Relaxed crystal structures

Na3SnCl7 (Cm), relaxed in r2SCAN+rVV10:
{"group": "Cm", "cell": {"a": 11.044, "b": 8.495, "c": 6.697, "beta": 94.36}, "sites": [["Na", "2a", 0, 0, 0], ["Na", "4b", 0.1826, 0.265, 0.4682], ["Sn", "2a", 0.6657, 0, 0.9697], ["Cl", "2a", 0.0819, 0, 0.3777], ["Cl", "2a", 0.5422, 0, 0.257], ["Cl", "2a", 0.8028, 0, 0.6855], ["Cl", "4b", 0.0419, 0.2969, 0.7951], ["Cl", "4b", 0.2991, 0.2971, 0.1217]]}

Na2CdSnS4 (Pmn21), relaxed in r2SCAN+rVV10:
{"group": "Pmn2_1", "cell": {"a": 8.044, "b": 7.828, "c": 6.74}, "sites": [["Na", "4b", 0.2564, 0.3404, 0], ["Cd", "2a", 0, 0.8587, 0.0017], ["Sn", "2a", 0, 0.1584, 0.5087], ["S", "4b", 0.2423, 0.3177, 0.4066], ["S", "2a", 0, 0.1556, 0.8635], ["S", "2a", 0, 0.8752, 0.3799]]}

Li2CdSnS4 (Pmn21), no spin, relaxed in r2SCAN+rVV10:
{"group": "Pmn2_1", "cell": {"a": 7.967, "b": 6.933, "c": 6.502}, "sites": [["Li", "4b", 0.2518, 0.3316, 0], ["Cd", "2a", 0, 0.841, 0], ["Sn", "2a", 0, 0.1703, 0.5024], ["S", "4b", 0.2411, 0.3389, 0.3727], ["S", "2a", 0, 0.1859, 0.8714], ["S", "2a", 0, 0.8405, 0.3919]]}

NaSnCl3 (R3c), relaxed in r2SCAN+rVV10:
{"group": "R3c", "cell": {"a": 7.32, "c": 18.306}, "sites": [["Na", "6a", 0, 0, 0.303], ["Sn", "6a", 0, 0, 0.0003], ["Cl", "18b", 0.0373, 0.4097, 0.0763]]}

NaSnBr3 (R3c), relaxed in r2SCAN+rVV10:
{"group": "R3c", "cell": {"a": 7.538, "c": 19.778}, "sites": [["Na", "6a", 0, 0, 0.303], ["Sn", "6a", 0, 0, -0.0067], ["Br", "18b", 0.0294, 0.3826, 0.0706]]}

NaSnCl3 (R3c), relaxed in r2SCAN:
{"group": "R3c", "cell": {"a": 7.391, "c": 19.159}, "sites": [["Na", "6a", 0, 0, 0.303], ["Sn", "6a", 0, 0, -0.0086], ["Cl", "18b", 0.0361, 0.4189, 0.0744]]}

Na2Sn2Br3Cl3 (R3), relaxed in r2SCAN+rVV10:
{"group": "R3", "cell": {"a": 7.441, "c": 19.12}, "sites": [["Na", "3a", 0, 0, 0.308], ["Na", "3a", 0, 0, 0.7918], ["Sn", "3a", 0, 0, -0.0056], ["Sn", "3a", 0, 0, 0.4918], ["Cl", "9b", 0.0394, 0.4024, 0.0717], ["Br", "9b", 0.6058, 0.9729, 0.5697]]}

KNaSn2Cl6 (R3), relaxed in r2SCAN+rVV10:
{"group": "R3", "cell": {"a": 7.658, "c": 17.675}, "sites": [["K", "3a", 0, 0, 0.294], ["Na", "3a", 0, 0, 0.8186], ["Sn", "3a", 0, 0, 0.028], ["Sn", "3a", 0, 0, 0.5167], ["Cl", "9b", 0.0421, 0.4058, 0.095], ["Cl", "9b", 0.6065, 0.9173, 0.6016]]}

NaLiSn2Br3Cl3 (R3), relaxed in r2SCAN+rVV10:
{"group": "R3", "cell": {"a": 7.293, "c": 18.573}, "sites": [["Li", "3a", 0, 0, 0.314], ["Na", "3a", 0, 0, 0.7932], ["Sn", "3a", 0, 0, -0.0035], ["Sn", "3a", 0, 0, 0.4958], ["Cl", "9b", 0.0402, 0.416, 0.0685], ["Br", "9b", 0.5955, 0.9935, 0.5701]]}

Na2SnGeBr6 (R3), relaxed in r2SCAN+rVV10:
{"group": "R3", "cell": {"a": 7.413, "c": 20.162}, "sites": [["Na", "3a", 0, 0, 0.3], ["Na", "3a", 0, 0, 0.8095], ["Sn", "3a", 0, 0, -0.0099], ["Ge", "3a", 0, 0, 0.4804], ["Br", "9b", 0.034, 0.3932, 0.0738], ["Br", "9b", 0.6345, 0.9663, 0.5741]]}

Na2SnGeI3Br3 (R3), relaxed in r2SCAN+rVV10:
{"group": "R3", "cell": {"a": 7.597, "c": 21.261}, "sites": [["Na", "3a", 0, 0, 0.292], ["Na", "3a", 0, 0, 0.8197], ["Sn", "3a", 0, 0, -0.0161], ["Ge", "3a", 0, 0, 0.481], ["I", "9b", 0.0231, 0.3688, 0.074], ["Br", "9b", 0.6374, 0.9657, 0.5732]]}

Na2SnGeI3Br3 (P21/m), relaxed in r2SCAN+rVV10:
{"group": "P2_1/m", "cell": {"a": 13.996, "b": 4.28, "c": 11.084, "beta": 91.12}, "sites": [["Na", "2e", 0.0133, 0.25, 0.1615], ["Na", "2e", 0.5087, 0.25, 0.338], ["Sn", "2e", 0.2401, 0.25, 0.5066], ["Ge", "2e", 0.7557, 0.25, 0.9717], ["Br", "2e", 0.1112, 0.25, 0.9378], ["Br", "2e", 0.6117, 0.25, 0.5678], ["I", "2e", 0.3407, 0.25, 0.7394], ["Br", "2e", 0.8441, 0.25, 0.7752], ["I", "2e", 0.3761, 0.25, 0.1018], ["I", "2e", 0.8981, 0.25, 0.4019]]}

Na2SnGeI3Br3 (R3), relaxed in r2SCAN+rVV10:
{"group": "R3", "cell": {"a": 7.462, "c": 21.13}, "sites": [["Na", "3a", 0, 0, 0.316], ["Na", "3a", 0, 0, 0.7893], ["Sn", "3a", 0, 0, -0.0032], ["Ge", "3a", 0, 0, 0.4933], ["Br", "9b", 0.0233, 0.3419, 0.0636], ["I", "9b", 0.6693, 0.9939, 0.5584]]}

Na2SnGeI3Br3 (R3), no spin, relaxed in r2SCAN+rVV10:
{"group": "R3", "cell": {"a": 7.462, "c": 21.091}, "sites": [["Na", "3a", 0, 0, 0.316], ["Na", "3a", 0, 0, 0.7854], ["Ge", "3a", 0, 0, -0.0068], ["Sn", "3a", 0, 0, 0.4898], ["Br", "9b", 0.0149, 0.3169, 0.0581], ["I", "9b", 0.6502, 0.9865, 0.5609]]}
